Relaxed structures: P63/mmc SrCuAs(0001) on P63/mmc MoTe2(0001)

6 cells of SrCuAs(0001) on 8 of MoTe2(0001), with [01-10] along [11-20]; the film is strained by −3.5% and −3.5% in the plane and +2.9% along its normal. The learned potential PET-MAD placed the film on the substrate, for up to three pairs of terminations. DFT then relaxed up to 6 Å on each side of the interface, with the rest of the substrate held and the rest of the film rigid, and the same atoms of each slab alone.

The interface (36 As, 36 Cu, 32 Mo, 36 Sr and 64 Te atoms), relaxed in r2SCAN+rVV10:
204
Lattice="7.0916 0 0 0 12.2831 0 0 0 67.2" pbc="T T F"
Te 1.768 1.024 6.939
Te 5.314 1.024 6.939
Te 3.541 4.094 6.939
Te 7.087 4.094 6.939
Te 1.768 7.165 6.939
Te 5.314 7.165 6.939
Te 3.541 10.236 6.939
Te 7.087 10.236 6.939
Mo 3.539 2.048 8.728
Mo 7.085 2.048 8.728
Mo 1.766 5.119 8.728
Mo 5.312 5.119 8.728
Mo 3.539 8.19 8.728
Mo 7.085 8.19 8.728
Mo 1.766 11.26 8.728
Mo 5.312 11.26 8.728
Te 1.767 1.024 10.522
Te 5.313 1.024 10.522
Te 3.54 4.094 10.522
Te 7.086 4.094 10.522
Te 1.767 7.165 10.522
Te 5.313 7.165 10.522
Te 3.54 10.236 10.522
Te 7.086 10.236 10.522
Te 0 2.047 14
Te 3.546 2.047 14
Te 1.773 5.118 14
Te 5.319 5.118 14
Te 0 8.189 14
Te 3.546 8.189 14
Te 1.773 11.259 14
Te 5.319 11.259 14
Mo 1.773 1.024 15.795
Mo 5.319 1.024 15.795
Mo 0 4.094 15.795
Mo 3.546 4.094 15.795
Mo 1.773 7.165 15.795
Mo 5.319 7.165 15.795
Mo 0 10.236 15.795
Mo 3.546 10.236 15.795
Te 0 2.047 17.591
Te 3.546 2.047 17.591
Te 1.773 5.118 17.591
Te 5.319 5.118 17.591
Te 0 8.189 17.591
Te 3.546 8.189 17.591
Te 1.773 11.259 17.591
Te 5.319 11.259 17.591
Te 1.773 1.024 21.12
Te 5.319 1.024 21.12
Te 0 4.094 21.12
Te 3.546 4.094 21.12
Te 1.773 7.165 21.12
Te 5.319 7.165 21.12
Te 0 10.236 21.12
Te 3.546 10.236 21.12
Mo 0 2.047 22.915
Mo 3.546 2.047 22.915
Mo 1.773 5.118 22.915
Mo 5.319 5.118 22.915
Mo 0 8.189 22.915
Mo 3.546 8.189 22.915
Mo 1.773 11.259 22.915
Mo 5.319 11.259 22.915
Te 1.773 1.024 24.71
Te 5.319 1.024 24.71
Te 0 4.094 24.71
Te 3.546 4.094 24.71
Te 1.773 7.165 24.71
Te 5.319 7.165 24.71
Te 0 10.236 24.71
Te 3.546 10.236 24.71
Te 1.767 11.244 28.051
Te 3.49 2.039 28.241
Te 0.018 2.073 28.178
Te 1.776 5.122 28.22
Te 5.334 5.085 28.166
Te 0.013 8.156 28.228
Te 5.376 11.215 28.233
Te 3.594 8.206 28.311
Mo 5.368 1.047 29.947
Mo 1.68 0.849 29.985
Mo 7.076 4.113 30.021
Mo 3.571 4.16 30.009
Mo 5.401 7.029 30.039
Mo 1.748 7.133 30.037
Mo 0.2 10.219 30.002
Mo 3.417 10.401 29.986
Te 5.401 11.253 31.632
Te 3.49 1.989 31.657
Te 3.59 8.256 31.698
Te 7.081 2.037 31.791
Te 1.785 5.104 31.831
Te 0.019 8.182 31.836
Te 5.332 5.034 31.868
Te 1.778 11.258 31.953
Sr 4.715 2.802 34.596
Sr 4.651 6.898 34.586
Sr 4.387 10.925 34.646
Cu 2.091 2.79 36.482
As 3.324 4.825 36.542
Cu 2.082 6.853 36.5
As 3.295 0.745 36.581
As 3.283 8.897 36.628
Cu 2.046 10.966 36.559
Cu 5.676 0.728 36.667
Cu 5.702 4.827 36.694
Cu 5.669 8.915 36.684
As 6.83 10.961 36.701
As 6.88 2.772 36.784
As 6.87 6.875 36.759
Sr 0.963 0.724 38.81
Sr 4.471 2.778 38.826
Sr 0.982 4.824 38.811
Sr 4.472 6.863 38.832
Sr 0.956 8.919 38.816
Sr 4.468 10.967 38.834
Cu 3.308 0.728 41.017
As 5.672 0.728 41.017
As 2.126 2.775 41.017
Cu 6.854 2.775 41.017
Cu 3.308 4.822 41.017
As 5.672 4.822 41.017
As 2.126 6.869 41.017
Cu 6.854 6.869 41.017
Cu 3.308 8.916 41.017
As 5.672 8.916 41.017
As 2.126 10.964 41.017
Cu 6.854 10.964 41.017
Sr 0.944 0.728 43.206
Sr 4.49 2.775 43.206
Sr 0.944 4.822 43.206
Sr 4.49 6.869 43.206
Sr 0.944 8.916 43.206
Sr 4.49 10.964 43.206
As 3.308 0.728 45.395
Cu 5.672 0.728 45.395
Cu 2.126 2.775 45.395
As 6.854 2.775 45.395
As 3.308 4.822 45.395
Cu 5.672 4.822 45.395
Cu 2.126 6.869 45.395
As 6.854 6.869 45.395
As 3.308 8.916 45.395
Cu 5.672 8.916 45.395
Cu 2.126 10.964 45.395
As 6.854 10.964 45.395
Sr 0.944 0.728 47.584
Sr 4.49 2.775 47.584
Sr 0.944 4.822 47.584
Sr 4.49 6.869 47.584
Sr 0.944 8.916 47.584
Sr 4.49 10.964 47.584
Cu 3.308 0.728 49.773
As 5.672 0.728 49.773
As 2.126 2.775 49.773
Cu 6.854 2.775 49.773
Cu 3.308 4.822 49.773
As 5.672 4.822 49.773
As 2.126 6.869 49.773
Cu 6.854 6.869 49.773
Cu 3.308 8.916 49.773
As 5.672 8.916 49.773
As 2.126 10.964 49.773
Cu 6.854 10.964 49.773
Sr 0.944 0.728 51.962
Sr 4.49 2.775 51.962
Sr 0.944 4.822 51.962
Sr 4.49 6.869 51.962
Sr 0.944 8.916 51.962
Sr 4.49 10.964 51.962
As 3.308 0.728 54.151
Cu 5.672 0.728 54.151
Cu 2.126 2.775 54.151
As 6.854 2.775 54.151
As 3.308 4.822 54.151
Cu 5.672 4.822 54.151
Cu 2.126 6.869 54.151
As 6.854 6.869 54.151
As 3.308 8.916 54.151
Cu 5.672 8.916 54.151
Cu 2.126 10.964 54.151
As 6.854 10.964 54.151
Sr 0.955 0.728 56.313
Sr 4.477 2.775 56.328
Sr 0.955 4.822 56.313
Sr 4.477 6.87 56.328
Sr 0.955 8.916 56.313
Sr 4.477 10.964 56.328
As 5.662 0.728 58.43
Cu 6.812 2.773 58.44
As 5.662 4.822 58.43
Cu 6.812 6.868 58.44
As 5.662 8.917 58.43
Cu 6.812 10.962 58.44
Cu 3.353 0.724 58.573
As 2.155 2.773 58.583
Cu 3.353 4.819 58.573
As 2.155 6.868 58.583
Cu 3.353 8.913 58.573
As 2.155 10.962 58.583
Sr 0.852 0.727 60.366
Sr 0.852 4.822 60.366
Sr 0.852 8.916 60.366

The strained slab of P63/mmc SrCuAs(0001) alone (36 As, 36 Cu and 36 Sr atoms), relaxed in r2SCAN+rVV10:
108
Lattice="7.0916 0 0 0 12.2831 0 0 0 40.32" pbc="T T F"
Sr 4.623 2.766 7.347
Sr 4.623 6.86 7.347
Sr 4.624 10.954 7.347
As 3.296 0.718 9.12
Cu 2.096 2.765 9.119
As 3.296 4.813 9.121
Cu 2.096 6.86 9.119
As 3.296 8.907 9.12
Cu 2.096 10.954 9.118
Cu 5.721 0.718 9.279
Cu 5.721 4.813 9.279
Cu 5.721 8.907 9.279
As 6.884 2.765 9.354
As 6.884 6.86 9.354
As 6.884 10.954 9.355
Sr 0.98 0.719 11.397
Sr 4.485 2.766 11.413
Sr 0.98 4.813 11.397
Sr 4.485 6.86 11.413
Sr 0.98 8.907 11.398
Sr 4.485 10.955 11.413
Cu 3.325 0.719 13.592
As 5.688 0.719 13.592
As 2.143 2.766 13.592
Cu 6.87 2.766 13.592
Cu 3.325 4.814 13.592
As 5.688 4.814 13.592
As 2.143 6.861 13.592
Cu 6.87 6.861 13.592
Cu 3.325 8.908 13.592
As 5.688 8.908 13.592
As 2.143 10.955 13.592
Cu 6.87 10.955 13.592
Sr 0.961 0.719 15.781
Sr 4.506 2.766 15.781
Sr 0.961 4.814 15.781
Sr 4.506 6.861 15.781
Sr 0.961 8.908 15.781
Sr 4.506 10.955 15.781
As 3.325 0.719 17.97
Cu 5.688 0.719 17.97
Cu 2.143 2.766 17.97
As 6.87 2.766 17.97
As 3.325 4.814 17.97
Cu 5.688 4.814 17.97
Cu 2.143 6.861 17.97
As 6.87 6.861 17.97
As 3.325 8.908 17.97
Cu 5.688 8.908 17.97
Cu 2.143 10.955 17.97
As 6.87 10.955 17.97
Sr 0.961 0.719 20.159
Sr 4.506 2.766 20.159
Sr 0.961 4.814 20.159
Sr 4.506 6.861 20.159
Sr 0.961 8.908 20.159
Sr 4.506 10.955 20.159
Cu 3.325 0.719 22.348
As 5.688 0.719 22.348
As 2.143 2.766 22.348
Cu 6.87 2.766 22.348
Cu 3.325 4.814 22.348
As 5.688 4.814 22.348
As 2.143 6.861 22.348
Cu 6.87 6.861 22.348
Cu 3.325 8.908 22.348
As 5.688 8.908 22.348
As 2.143 10.955 22.348
Cu 6.87 10.955 22.348
Sr 0.961 0.719 24.537
Sr 4.506 2.766 24.537
Sr 0.961 4.814 24.537
Sr 4.506 6.861 24.537
Sr 0.961 8.908 24.537
Sr 4.506 10.955 24.537
As 3.325 0.719 26.726
Cu 5.688 0.719 26.726
Cu 2.143 2.766 26.726
As 6.87 2.766 26.726
As 3.325 4.814 26.726
Cu 5.688 4.814 26.726
Cu 2.143 6.861 26.726
As 6.87 6.861 26.726
As 3.325 8.908 26.726
Cu 5.688 8.908 26.726
Cu 2.143 10.955 26.726
As 6.87 10.955 26.726
Sr 0.972 0.719 28.887
Sr 4.493 2.767 28.903
Sr 0.972 4.813 28.887
Sr 4.493 6.861 28.903
Sr 0.972 8.908 28.887
Sr 4.493 10.955 28.903
As 5.678 0.719 31.005
Cu 6.829 2.765 31.014
As 5.678 4.814 31.005
Cu 6.829 6.859 31.014
As 5.678 8.908 31.005
Cu 6.829 10.953 31.014
Cu 3.369 0.716 31.148
Cu 3.369 4.81 31.148
Cu 3.369 8.904 31.148
As 2.171 2.765 31.157
As 2.171 6.859 31.157
As 2.171 10.953 31.157
Sr 0.869 0.719 32.94
Sr 0.869 4.813 32.94
Sr 0.869 8.907 32.94
